Relaxed crystal structures

KMgH9C2O10 (P-1), relaxed in PBE0:
{"group": "P-1", "cell": {"a": 5.315, "b": 6.683, "c": 7.087, "alpha": 113.21, "beta": 91.62, "gamma": 107.57}, "sites": [["K", "1a", 0, 0, 0], ["Mg", "1h", 0.5, 0.5, 0.5], ["H", "1c", 0, 0.5, 0], ["H", "2i", -0.0006, 0.6716, 0.4236], ["H", "2i", 0.202, 0.2058, 0.6039], ["H", "2i", 0.3682, 0.7345, 0.8637], ["H", "2i", 0.4309, 0.9062, 0.7535], ["C", "2i", 0.3683, 0.6973, 0.2019], ["O", "2i", 0.1424, 0.2733, 0.5169], ["O", "2i", 0.1983, 0.6673, 0.0471], ["O", "2i", 0.2898, 0.5793, 0.3054], ["O", "2i", 0.3996, 0.1559, 0.7596], ["O", "2i", 0.4673, 0.7736, 0.7612]]}

K2Mg(CO3)2 (R-3m), relaxed in PBE0:
{"group": "R-3m", "cell": {"a": 5.152, "c": 17.59}, "sites": [["Mg", "3a", 0, 0, 0], ["K", "6c", 0, 0, 0.211], ["C", "6c", 0, 0, 0.4029], ["O", "18h", 0.1897, -0.1897, 0.0708]]}

KHCO3 (P21/c), relaxed in PBE0:
{"group": "P2_1/a", "cell": {"a": 15.495, "b": 5.675, "c": 3.751, "beta": 106.26}, "sites": [["K", "4e", 0.1661, 0.0355, 0.2883], ["C", "4e", 0.1204, 0.5236, -0.1548], ["O", "4e", 0.194, 0.5448, 0.0848], ["O", "4e", 0.0839, 0.3314, -0.2838], ["O", "4e", 0.0771, 0.7254, -0.2841], ["H", "4e", 0.0158, 0.6908, -0.4546]]}

KHCO3 (P1), relaxed in PBE0:
{"group": "P1", "cell": {"a": 4.692, "b": 5.607, "c": 4.051, "alpha": 110.92, "beta": 59.75, "gamma": 111.18}, "sites": [["K", "1a", 0.607, 0.493, 0.415], ["C", "1a", 0.0158, 0.025, 0.0248], ["O", "1a", 0.1617, -0.1556, -0.0065], ["O", "1a", -0.2681, -0.0696, 0.0201], ["O", "1a", 0.1692, 0.2598, 0.0589], ["H", "1a", 0.3761, -0.0731, 0.0178]]}

KMg(CO3)(HCO3) (P1), relaxed in r2SCAN:
{"group": "P1", "cell": {"a": 5.093, "b": 5.218, "c": 6.062, "alpha": 81.1, "beta": 92.49, "gamma": 122.02}, "sites": [["K", "1a", 0.281, 0.698, 0.536], ["Mg", "1a", 0.9244, 0.9754, 0.9063], ["C", "1a", 0.6008, 0.3234, 0.7343], ["O", "1a", 0.7577, 0.6075, 0.7521], ["O", "1a", 0.3075, 0.1841, 0.7122], ["O", "1a", 0.7391, 0.178, 0.7273], ["C", "1a", 0.4318, 0.4039, 0.1639], ["O", "1a", 0.6407, 0.6756, 0.1783], ["O", "1a", 0.1515, 0.3025, 0.127], ["O", "1a", 0.5098, 0.1893, 0.1925], ["H", "1a", 0.734, 0.2874, 0.1949]]}

K2Mg(CO3)2 (Cm), relaxed in r2SCAN:
{"group": "Cm", "cell": {"a": 9.477, "b": 5.049, "c": 7.368, "beta": 125.21}, "sites": [["Mg", "2a", 0, 0, 0], ["K", "2a", 0.4027, 0, 0.3524], ["K", "2a", 0.1903, 0, 0.6384], ["C", "2a", 0.6129, 0, 0.8386], ["O", "2a", 0.7453, 0, 0.8281], ["O", "4b", 0.5436, 0.2214, 0.8312], ["C", "2a", 0.6809, 0, 0.2696], ["O", "2a", 0.8312, 0, 0.3156], ["O", "4b", 0.602, 0.222, 0.2476]]}

K2Mg(CO3)2 (Cm), relaxed in PBE0:
{"group": "Cm", "cell": {"a": 9.158, "b": 4.985, "c": 8.026, "beta": 107.18}, "sites": [["Mg", "2a", 0, 0, 0], ["K", "2a", 0.846, 0, 0.3422], ["K", "2a", 0.5897, 0, 0.7296], ["C", "2a", 0.2981, 0, 0.8618], ["O", "2a", 0.1699, 0, 0.8964], ["O", "4b", 0.359, 0.2227, 0.8399], ["C", "2a", 0.5122, 0, 0.2546], ["O", "2a", 0.4631, 0, 0.3874], ["O", "4b", 0.5409, 0.2233, 0.1907]]}

K2Mg(CO3)2 (Cm), relaxed in PBE0:
{"group": "Cm", "cell": {"a": 9.521, "b": 5.039, "c": 7.484, "beta": 124.51}, "sites": [["Mg", "2a", 0, 0, 0], ["K", "2a", 0.3985, 0, 0.345], ["K", "2a", 0.1898, 0, 0.6388], ["C", "2a", 0.6158, 0, 0.8423], ["O", "2a", 0.7475, 0, 0.8325], ["O", "4b", 0.5479, 0.2207, 0.8364], ["C", "2a", 0.6779, 0, 0.2688], ["O", "2a", 0.8293, 0, 0.3241], ["O", "4b", 0.5986, 0.2213, 0.2427]]}

KMg(CO3)(HCO3)·H2O (P1), relaxed in PBE0:
{"group": "P1", "cell": {"a": 5.347, "b": 5.179, "c": 6.487, "alpha": 112.43, "beta": 73.48, "gamma": 117.68}, "sites": [["K", "1a", 0.711, 0.161, 0.61], ["Mg", "1a", -0.0312, -0.0406, -0.0515], ["C", "1a", 0.3473, 0.5574, 0.7836], ["O", "1a", 0.6203, 0.694, 0.7743], ["O", "1a", 0.2012, 0.701, 0.7952], ["O", "1a", 0.2233, 0.2722, 0.7694], ["C", "1a", 0.8727, 0.5539, 0.2106], ["O", "1a", 0.774, 0.2674, 0.156], ["O", "1a", 0.7602, 0.7032, 0.1879], ["O", "1a", 0.1127, 0.7025, 0.3056], ["H", "1a", 0.1732, -0.0807, 0.3248], ["O", "1a", 0.2496, 0.2062, 0.2012], ["H", "1a", 0.4439, 0.2126, 0.152], ["H", "1a", 0.2763, 0.418, 0.2543]]}

KMg(CO3)(HCO3)·H2O (P1), relaxed in r2SCAN:
{"group": "P1", "cell": {"a": 5.358, "b": 5.207, "c": 6.242, "alpha": 113.54, "beta": 72.43, "gamma": 118.3}, "sites": [["K", "1a", 0.711, 0.161, 0.6], ["Mg", "1a", -0.0333, -0.045, -0.0646], ["C", "1a", 0.3471, 0.5508, 0.7631], ["O", "1a", 0.6224, 0.6867, 0.7524], ["O", "1a", 0.2025, 0.6969, 0.7781], ["O", "1a", 0.2194, 0.263, 0.7463], ["C", "1a", 0.8659, 0.5501, 0.2053], ["O", "1a", 0.7661, 0.2611, 0.1475], ["O", "1a", 0.7538, 0.6979, 0.1809], ["O", "1a", 0.1072, 0.7013, 0.3054], ["H", "1a", 0.1633, -0.0792, 0.3394], ["O", "1a", 0.2402, 0.2083, 0.1991], ["H", "1a", 0.4324, 0.2053, 0.1474], ["H", "1a", 0.2775, 0.424, 0.2518]]}

KMg2(CO3)2(HCO3)·2H2O (P1), relaxed in PBE0:
{"group": "P1", "cell": {"a": 5.301, "b": 5.11, "c": 9.369, "alpha": 104.3, "beta": 86, "gamma": 119.61}, "sites": [["K", "1a", 0.641, 0.202, 0.764], ["Mg", "1a", 0.01, -0.0115, -0.0112], ["Mg", "1a", 0.7537, 1.0476, 0.3185], ["C", "1a", 0.3102, 0.5699, 0.8695], ["O", "1a", 0.5881, 0.7203, 0.8859], ["O", "1a", 0.163, 0.7077, 0.8831], ["O", "1a", 0.1711, 0.2675, 0.8328], ["C", "1a", 1.06, 0.6248, 0.1894], ["O", "1a", 0.9094, 0.3205, 0.1481], ["O", "1a", 0.9291, 0.7788, 0.1867], ["O", "1a", 0.3264, 0.7565, 0.2294], ["O", "1a", 0.4014, 0.2687, 0.0906], ["H", "1a", 0.578, 0.263, 0.107], ["H", "1a", 0.4225, 0.462, 0.1518], ["C", "1a", 0.7699, 0.6634, 0.5054], ["O", "1a", 0.6695, 0.3869, 0.4337], ["O", "1a", 0.6647, 0.8323, 0.4984], ["O", "1a", 1.001, 0.7748, 0.5966], ["H", "1a", 0.0524, 0.9808, 0.6602], ["O", "1a", 0.1432, 0.3043, 0.4302], ["H", "1a", 0.3137, 0.2843, 0.3999], ["H", "1a", 0.2223, 0.5231, 0.4729]]}

KMg(CO3)(HCO3) (P1), relaxed in PBE0:
{"group": "P1", "cell": {"a": 5.299, "b": 4.902, "c": 6.846, "alpha": 110.84, "beta": 78.25, "gamma": 119.4}, "sites": [["K", "1a", 0.715, 0.192, 0.664], ["Mg", "1a", -0.0161, 0.0098, 0.0205], ["C", "1a", 0.351, 0.5948, 0.8576], ["O", "1a", 0.6271, 0.7232, 0.8611], ["O", "1a", 0.2255, 0.7696, 0.8905], ["O", "1a", 0.2045, 0.2777, 0.8102], ["C", "1a", 0.9735, 0.6682, 0.3069], ["O", "1a", 0.8941, 0.3866, 0.1846], ["O", "1a", 0.939, 0.8941, 0.2885], ["O", "1a", 0.1034, 0.7325, 0.4787], ["H", "1a", 0.1396, 0.9501, 0.5762]]}

KMg(CO3)(HCO3)·H2O (P21), relaxed in PBE0:
{"group": "P2_1", "cell": {"a": 8.427, "b": 5.394, "c": 7.916, "beta": 114.29}, "sites": [["K", "2a", 0.5917, 0.889, 0.2378], ["Mg", "2a", 0.148, 0.0016, 0.0234], ["C", "2a", 0.2394, 0.4524, 0.0408], ["O", "2a", 0.0899, 0.376, 0.0264], ["O", "2a", 0.3573, 0.2835, 0.076], ["O", "2a", 0.27, 0.6761, 0.0172], ["C", "2a", 0.2921, 0.88, 0.4607], ["O", "2a", 0.2436, -0.0419, 0.3006], ["O", "2a", 0.2094, 0.7391, 0.5227], ["O", "2a", 0.45, 0.9633, 0.5795], ["H", "2a", 0.4958, 0.8757, 0.699], ["O", "2a", 0.9014, 0.5528, 0.262], ["H", "2a", 0.0137, 0.6214, 0.3484], ["H", "2a", 0.8724, 0.4213, 0.3286]]}

KMg(CO3)(HCO3)·H2O (P21/c), relaxed in PBE0:
{"group": "P2_1/n", "cell": {"a": 8.862, "b": 5.414, "c": 14.112, "beta": 97.33}, "sites": [["K", "4e", 0.1469, 0.7174, 0.0773], ["Mg", "4e", 0.8268, 0.8212, 0.1873], ["C", "4e", 0.8746, 0.273, 0.1473], ["O", "4e", 0.8006, 0.2009, 0.2148], ["O", "4e", 0.9421, 0.1019, 0.1048], ["O", "4e", 0.8814, 0.4967, 0.1218], ["C", "4e", 0.1401, 0.7088, 0.3243], ["O", "4e", 0.0344, 0.7905, 0.2674], ["O", "4e", 0.1327, 0.5601, 0.3918], ["O", "4e", 0.2792, 0.7963, 0.3113], ["H", "4e", 0.3613, 0.7026, 0.3479], ["O", "4e", 0.8638, 0.3405, 0.4148], ["H", "4e", 0.9563, 0.4241, 0.4005], ["H", "4e", 0.8605, 0.3605, 0.4829]]}

KMg(CO3)(HCO3)·H2O (P21), relaxed in PBE0:
{"group": "P2_1", "cell": {"a": 8.375, "b": 5.465, "c": 7.77, "beta": 113.47}, "sites": [["K", "2a", 0.6167, 0.915, 0.2532], ["Mg", "2a", 0.1506, 0.032, 0.0108], ["C", "2a", 0.2256, 0.5865, 0.0131], ["O", "2a", 0.0747, 0.659, -0.0006], ["O", "2a", 0.2749, 0.3647, 0.0432], ["O", "2a", 0.325, 0.7529, -0.0055], ["C", "2a", 0.3196, -0.0788, 0.4579], ["O", "2a", 0.2843, -0.0006, 0.2975], ["O", "2a", 0.2253, -0.2034, 0.5161], ["O", "2a", 0.4799, -0.0106, 0.5827], ["H", "2a", 0.5204, -0.0989, 0.7011], ["O", "2a", 0.9182, 0.5875, 0.2815], ["H", "2a", 0.0316, 0.658, 0.3607], ["H", "2a", 0.8847, 0.4694, 0.3546]]}

K2Mg(CO3)(HCO3)2·H2O (P1), relaxed in PBE0:
{"group": "P1", "cell": {"a": 5.461, "b": 5.216, "c": 10.663, "alpha": 104.76, "beta": 90.48, "gamma": 119.71}, "sites": [["K", "1a", 0.997, 0.212, 0.413], ["K", "1a", 1.0699, 0.5272, 0.8529], ["Mg", "1a", -0.1949, -0.0247, 0.0399], ["C", "1a", 0.4374, 0.256, 0.9391], ["O", "1a", 0.5629, 0.5151, 0.9097], ["O", "1a", 0.5765, 1.1226, 0.948], ["O", "1a", 0.1744, 0.1351, 0.9534], ["C", "1a", -0.1045, 0.5904, 0.2054], ["O", "1a", 0.9844, 0.4084, 0.1979], ["O", "1a", 0.9798, 0.7945, 0.1471], ["O", "1a", 0.4952, 0.8607, 0.1569], ["H", "1a", 0.6489, 1.4383, 0.3372], ["O", "1a", 0.7044, 0.5854, 0.2834], ["H", "1a", 0.3244, -0.1289, 0.1412], ["H", "1a", 0.4278, 0.681, 0.1865], ["C", "1a", 0.601, 0.375, 0.5688], ["O", "1a", 0.5094, 0.2792, 0.4472], ["O", "1a", 0.4058, 0.3716, 0.6463], ["O", "1a", 0.8447, 0.4647, 0.6206], ["H", "1a", 0.4913, 0.4357, 0.7386]]}
